Relaxed point defects in Zr5Y2O13 (P1)

Each is one defect in a periodic cell, named by the atoms that it adds and removes. Nearby atoms may have rearranged, and its site needn't be the most stable one. Unless it was free, the lattice is the bulk crystal's, which may come from another functional.

One interstitial He atom (HeO13Y2Zr5), relaxed in r2SCAN with the lattice free:
21
Lattice="-1.0641 -1.2096 6.068 5.2687 -1.2116 6.0786 -1.2094 6.3307 0.0072" pbc="T T T"
He 0.977 1.276 1.628
Zr -0.148 3.535 1.747
O -1.019 5.456 1.861
O 0.73 4.512 3.503
O 0.174 2.038 3.566
Zr 1.007 0.074 3.783
O 2.999 3.699 4.571
O 2.168 1.37 5.109
Zr 1.041 3.156 5.214
O 0.803 -0.592 5.739
O -1.08 3.154 5.806
Zr 3.956 4.948 5.923
O 4.401 0.598 6.495
O 1.868 4.669 6.581
Zr 2.338 0.345 6.971
O 0.829 2.126 7.202
O 3.195 1.774 8.367
Y 1.873 3.644 8.65
O 1.84 -0.612 8.754
O 4.192 -1.49 10.161
Y 3.185 0.564 10.343
